Relaxed structures from a DFT study of an adatom of Hf on free-standing monolayer InSe

They can include metastable forms and reference structures, such as a clean host or a free molecule. Learned potentials proposed many of the starting structures, and made any amorphous part.

A slab (HfIn72Se72, charge -1, net moment 1 μB), relaxed in r2SCAN+rVV10:
145
Lattice="24.0428 0 0 -12.0214 20.8217 0 0 0 21" pbc="T T F"
Se -0.084 2.509 7.296
Se -9.887 19.499 7.309
Se 9.713 19.488 7.327
Se 7.965 16.132 7.84
Se 5.934 19.652 7.84
Se 4.026 2.322 7.94
Se 12.001 2.314 7.932
Se 16.007 2.324 7.865
Se 20.038 2.325 7.876
Se 10.001 5.774 7.949
Se 14.017 5.787 7.917
Se 18.033 5.795 7.882
Se 8.004 9.235 7.933
Se 12.02 9.245 7.917
Se -4.003 9.254 7.922
Se 16.036 9.258 7.922
Se -6.007 12.726 7.921
Se -2.013 12.716 7.944
Se 1.983 12.693 7.937
Se 5.977 12.677 7.894
Se 10.016 12.7 7.866
Se 14.035 12.718 7.882
Se -0.035 16.19 7.935
Se 3.955 16.163 7.866
Se 12.035 16.19 7.877
Se 1.948 19.658 7.893
Se 8.002 2.299 7.965
Se -1.988 5.801 7.982
Se 5.99 5.78 7.97
Se 0.007 9.217 7.962
Se 3.977 9.183 7.982
Se -7.993 16.197 7.979
Se -4.033 16.215 7.956
Se -6.14 19.719 8.044
Se -2.075 19.673 7.976
Se 1.985 5.634 8.054
In 11.884 20.746 8.163
In -1.851 3.367 9.04
In 9.982 17.429 8.97
In -10.03 17.532 9.043
In 8.065 20.751 8.97
In 15.984 0.008 9.135
In 18.023 3.472 9.136
In 7.998 13.837 9.136
In 12.018 13.871 9.137
In 5.973 17.329 9.099
In 3.6 0.007 9.169
In 1.8 3.093 9.173
In 5.993 3.459 9.242
In 9.996 3.457 9.228
In 14.019 3.466 9.181
In 7.992 6.927 9.229
In 12.012 6.935 9.2
In 16.035 6.935 9.181
In 20.028 6.937 9.198
In -5.998 10.417 9.197
In -1.996 10.392 9.211
In 1.993 10.385 9.236
In 5.985 10.376 9.202
In 10.012 10.406 9.182
In 14.024 10.418 9.181
In -4.018 13.895 9.209
In -0.01 13.874 9.209
In 3.994 13.865 9.175
In 16.023 13.874 9.196
In 1.984 17.347 9.174
In -2.03 17.354 9.231
In -0.041 20.817 9.2
In 7.918 -0.001 9.269
In 0.048 6.899 9.27
In 3.954 6.852 9.277
In -6.02 17.408 9.262
In 0.887 0.518 10.569
In 20.127 0.001 11.771
In 10.064 17.429 11.772
In 16.04 0.017 11.913
In -1.812 3.383 11.879
In 18.047 3.484 11.913
In 8.035 13.883 11.914
In 12.04 13.886 11.914
In 6.023 17.358 11.876
In -10 17.555 11.881
In 12.045 0 11.982
In 6.003 3.467 12.02
In 10.013 3.467 12.012
In 14.04 3.471 11.967
In 1.906 3.609 12.018
In -3.995 6.935 11.972
In 8.009 6.938 12.014
In 12.025 6.942 11.982
In 16.044 6.937 11.967
In -5.997 10.418 11.983
In -1.995 10.413 11.995
In 2.008 10.417 12.022
In 6.023 10.432 11.984
In 10.026 10.424 11.968
In 14.03 10.425 11.967
In -8.014 13.892 11.97
In -4.002 13.889 11.993
In 0.008 13.886 11.994
In 4.022 13.895 11.961
In -5.967 17.391 12.047
In -1.997 17.353 12.017
In 2.022 17.358 11.96
In -7.96 20.683 12.014
In 0.059 6.961 12.056
In 4.004 6.956 12.064
In -3.996 20.814 12.055
Hf 0.109 0.062 13.143
Se 20.107 2.291 13.061
Se 8.08 16.241 13.092
Se 12.036 16.265 13.064
Se 6.084 19.7 13.091
Se 3.951 2.286 13.153
Se 16.066 2.314 13.216
Se -1.998 5.722 13.178
Se 14.039 5.785 13.244
Se 18.041 5.765 13.241
Se 12.03 9.265 13.245
Se 16.03 9.255 13.239
Se 14.014 12.741 13.241
Se 6.043 12.764 13.234
Se 10.036 12.756 13.216
Se -8.063 16.229 13.177
Se 4.051 16.221 13.216
Se 2.052 19.673 13.232
Se 8.022 2.327 13.309
Se 12.048 2.316 13.257
Se 6.027 5.784 13.311
Se 10.034 5.793 13.275
Se -4.004 9.246 13.263
Se -0.007 9.295 13.31
Se 4.039 9.305 13.293
Se 8.031 9.276 13.259
Se -6.016 12.731 13.262
Se -1.998 12.729 13.266
Se 2.028 12.753 13.264
Se -3.979 16.172 13.305
Se 0.035 16.203 13.262
Se 9.908 19.601 13.324
Se -1.948 19.668 13.288
Se -5.882 19.626 13.431
Se 2.035 5.929 13.453
Se 0.004 2.551 13.704
Se -9.807 19.546 13.701

A slab (HfIn72Se72, charge -1, net moment 1 μB), relaxed in rev-vdW-DF2:
145
Lattice="24.2958 0 0 -12.1479 21.0408 0 0 0 21" pbc="T T F"
Se -0.116 2.526 7.255
Se -10.01 19.688 7.276
Se 9.803 19.686 7.333
Se 8.035 16.289 7.829
Se 5.977 19.854 7.828
Se 12.124 2.337 7.937
Se 16.168 2.347 7.869
Se 4.091 2.357 7.883
Se 20.235 2.359 7.862
Se 14.163 5.848 7.924
Se 18.222 5.861 7.891
Se 8.086 9.329 7.939
Se 12.146 9.34 7.923
Se -4.045 9.351 7.935
Se 16.205 9.354 7.929
Se 2.001 12.824 7.947
Se 6.035 12.805 7.899
Se 10.117 12.827 7.869
Se 14.187 12.847 7.888
Se -6.07 12.858 7.932
Se 3.991 16.33 7.873
Se 12.161 16.344 7.859
Se -0.038 16.358 7.944
Se 1.962 19.863 7.898
Se 8.086 2.318 7.979
Se 6.046 5.844 7.986
Se 10.103 5.834 7.955
Se -2.003 5.872 7.996
Se 0.007 9.308 7.985
Se 4.016 9.274 8.001
Se -2.034 12.849 7.952
Se -8.068 16.366 7.986
Se -4.078 16.385 7.973
Se -6.191 19.917 8.05
Se -2.1 19.879 7.989
Se 2.004 5.709 8.062
In 11.997 20.961 8.205
In -1.872 3.4 9.028
In 10.08 17.586 8.96
In -10.139 17.714 9.03
In 8.123 20.976 8.961
In 3.665 0.006 9.12
In 1.828 3.148 9.117
In 12.143 14.01 9.149
In 6.034 17.51 9.11
In 16.145 0.006 9.153
In 10.101 3.494 9.249
In 14.161 3.502 9.201
In 18.204 3.51 9.152
In 12.135 7.006 9.22
In 16.201 7.009 9.203
In 20.238 7.01 9.225
In -6.063 10.525 9.223
In -2.019 10.503 9.238
In 6.049 10.482 9.226
In 10.114 10.511 9.202
In 14.171 10.524 9.202
In -4.059 14.037 9.234
In -0.011 14.019 9.234
In 4.034 14.007 9.197
In 8.077 13.977 9.153
In 16.191 14.02 9.219
In 2.001 17.529 9.195
In -0.043 21.037 9.222
In 8.006 0.001 9.307
In 6.047 3.49 9.261
In 3.999 6.925 9.324
In 0.046 6.972 9.32
In 8.075 6.999 9.252
In 2.014 10.494 9.267
In -2.051 17.536 9.258
In -6.084 17.586 9.301
In 1.018 0.601 10.58
In 20.311 0.019 11.783
In 10.173 17.581 11.783
In -1.84 3.426 11.899
In 12.168 14.026 11.948
In 6.092 17.545 11.91
In -10.1 17.724 11.899
In 12.176 0.001 12.026
In 16.211 0.016 11.953
In 14.185 3.507 12.009
In 18.232 3.524 11.951
In -4.034 7.005 12.021
In 12.15 7.014 12.025
In 16.212 7.011 12.011
In -6.061 10.526 12.03
In -2.017 10.527 12.043
In 6.091 10.547 12.029
In 10.131 10.53 12.009
In 14.178 10.532 12.01
In -8.097 14.041 12.016
In -4.041 14.032 12.039
In 0.009 14.033 12.041
In 4.067 14.042 12.004
In 8.12 14.031 11.953
In 2.046 17.542 12.003
In -7.997 20.892 12.048
In 6.052 3.495 12.064
In 10.118 3.503 12.056
In 1.935 3.707 12.054
In 0.07 7.04 12.129
In 4.039 7.037 12.135
In 8.093 7.011 12.058
In 2.031 10.533 12.074
In -2.013 17.535 12.066
In -6.021 17.576 12.108
In -4.033 21.026 12.116
Se 20.316 2.32 13.107
Se 8.171 16.417 13.142
Se 12.166 16.432 13.108
Se 6.154 19.909 13.143
Hf 0.117 0.072 13.159
Se 3.991 2.31 13.212
Se -2.015 5.771 13.239
Se -8.153 16.406 13.235
Se 12.175 2.341 13.316
Se 16.234 2.337 13.269
Se 14.186 5.845 13.301
Se 18.23 5.826 13.299
Se 10.14 5.853 13.333
Se -4.045 9.343 13.324
Se 8.116 9.374 13.319
Se 12.156 9.362 13.301
Se 16.198 9.351 13.3
Se -6.079 12.866 13.321
Se -2.018 12.866 13.33
Se 2.052 12.895 13.327
Se 6.11 12.905 13.291
Se 10.141 12.89 13.267
Se 14.161 12.874 13.296
Se 0.041 16.374 13.323
Se 4.101 16.396 13.267
Se 10.04 19.823 13.293
Se 2.079 19.88 13.289
Se 8.105 2.353 13.362
Se 6.093 5.841 13.367
Se -0.011 9.406 13.377
Se 4.088 9.417 13.359
Se -4.013 16.335 13.368
Se -1.956 19.873 13.351
Se -5.911 19.813 13.529
Se 2.058 6.041 13.571
Se -0.009 2.542 13.745
Se -9.949 19.763 13.731

A slab (HfIn72Se72, charge -2), relaxed in rev-vdW-DF2:
145
Lattice="24.2958 0 0 -12.1479 21.0408 0 0 0 21" pbc="T T F"
Se -0.197 2.511 7.123
Se -10.073 19.615 7.121
Se 9.803 19.688 7.417
Se 8.027 16.281 7.936
Se 5.964 19.853 7.936
Se 16.152 2.35 7.996
Se 4.09 2.362 7.98
Se 20.224 2.367 7.957
Se 18.221 5.867 8.013
Se 6.024 12.788 8.043
Se 10.11 12.813 7.995
Se 14.191 12.847 8.012
Se 3.979 16.325 8.01
Se 12.161 16.332 7.956
Se 1.939 19.865 8.043
Se 12.099 2.339 8.098
Se 10.083 5.822 8.127
Se 14.153 5.847 8.07
Se -1.978 5.887 8.132
Se 8.075 9.309 8.098
Se 12.14 9.334 8.07
Se -4.042 9.352 8.074
Se 16.204 9.356 8.065
Se 1.995 12.815 8.103
Se -6.07 12.865 8.073
Se -2.036 12.852 8.101
Se -8.039 16.385 8.131
Se -0.052 16.362 8.103
In 12.078 21 8.107
Se 8.042 2.307 8.219
Se 1.991 5.698 8.199
Se 6.018 5.812 8.219
Se 4.006 9.234 8.199
Se 0.012 9.296 8.16
Se -4.091 16.403 8.16
Se -6.218 19.916 8.198
Se -2.148 19.893 8.199
In -1.8 3.359 9.04
In 10.088 17.597 9.038
In -10.14 17.803 9.038
In 8.135 20.979 9.038
In 1.756 3.093 9.184
In 6.036 17.512 9.221
In -8.591 21.016 9.184
In 16.141 0.004 9.273
In 14.15 3.497 9.343
In 18.208 3.506 9.264
In 16.204 7.007 9.334
In 10.103 10.507 9.343
In 14.17 10.53 9.334
In 4.031 14.004 9.339
In 8.074 13.977 9.273
In 12.139 14.016 9.263
In 1.995 17.53 9.34
In 12.084 -0.001 9.385
In 10.076 3.484 9.435
In 8.055 6.985 9.434
In 12.122 6.999 9.371
In 20.25 6.998 9.352
In -6.06 10.529 9.357
In -2.018 10.502 9.385
In 2.013 10.488 9.439
In 6.041 10.467 9.384
In -4.062 14.042 9.385
In -0.015 14.019 9.387
In 16.185 14.038 9.351
In -2.059 17.541 9.439
In 5.954 3.438 9.497
In 0.067 6.95 9.505
In 3.954 6.873 9.546
In -6.096 17.624 9.504
In -4.219 21.029 9.546
In 0.986 0.569 10.568
In 20.329 0.026 11.857
In -1.76 3.402 11.933
In 10.187 17.593 11.857
In -10.082 17.817 11.931
In 6.108 17.554 12.021
In 16.226 0.018 12.073
In 18.257 3.524 12.06
In -4.009 6.996 12.147
In 16.224 7.011 12.142
In 14.184 10.546 12.141
In 4.074 14.048 12.147
In 8.129 14.044 12.072
In 12.18 14.049 12.059
In -8.094 14.071 12.146
In 2.054 17.546 12.147
In 12.188 0.004 12.186
In 10.122 3.5 12.237
In 14.198 3.506 12.151
In 2.1 3.778 12.197
In 8.092 7.017 12.237
In 12.15 7.015 12.176
In -6.056 10.531 12.165
In -2.01 10.528 12.188
In 2.034 10.535 12.245
In 10.135 10.544 12.15
In 6.096 10.554 12.186
In -4.035 14.037 12.188
In 0.013 14.035 12.194
In -2.008 17.535 12.245
In -7.825 20.974 12.196
In 6.012 3.472 12.313
In 0.124 7.017 12.323
In -6.009 17.641 12.323
In 4.002 7.026 12.366
In -4.063 20.994 12.366
Hf 0.156 0.089 13.182
Se 20.365 2.33 13.166
Se 8.195 16.436 13.245
Se 12.2 16.473 13.165
Se 6.183 19.921 13.245
Se -2.002 5.729 13.337
Se -8.188 16.444 13.335
Se 10.071 19.842 13.348
Se 16.261 2.338 13.39
Se 14.2 5.849 13.437
Se 18.244 5.822 13.42
Se 12.165 9.374 13.436
Se 16.2 9.354 13.429
Se 6.127 12.925 13.429
Se 10.155 12.914 13.389
Se 14.163 12.89 13.419
Se 4.124 16.408 13.396
Se 2.108 19.885 13.43
Se 12.203 2.344 13.479
Se 10.154 5.863 13.503
Se -4.044 9.336 13.455
Se -0.018 9.415 13.533
Se 4.101 9.446 13.53
Se 8.131 9.397 13.478
Se -6.086 12.872 13.455
Se -2.015 12.864 13.48
Se 2.062 12.909 13.48
Se -4.004 16.318 13.533
Se 0.062 16.373 13.481
Se -1.918 19.87 13.53
Se 4.038 2.333 13.587
Se 8.129 2.356 13.558
Se 6.105 5.864 13.558
Se 0.038 2.535 13.802
Se -9.932 19.806 13.801
Se 2.05 6.115 13.879
Se -5.827 19.759 13.879
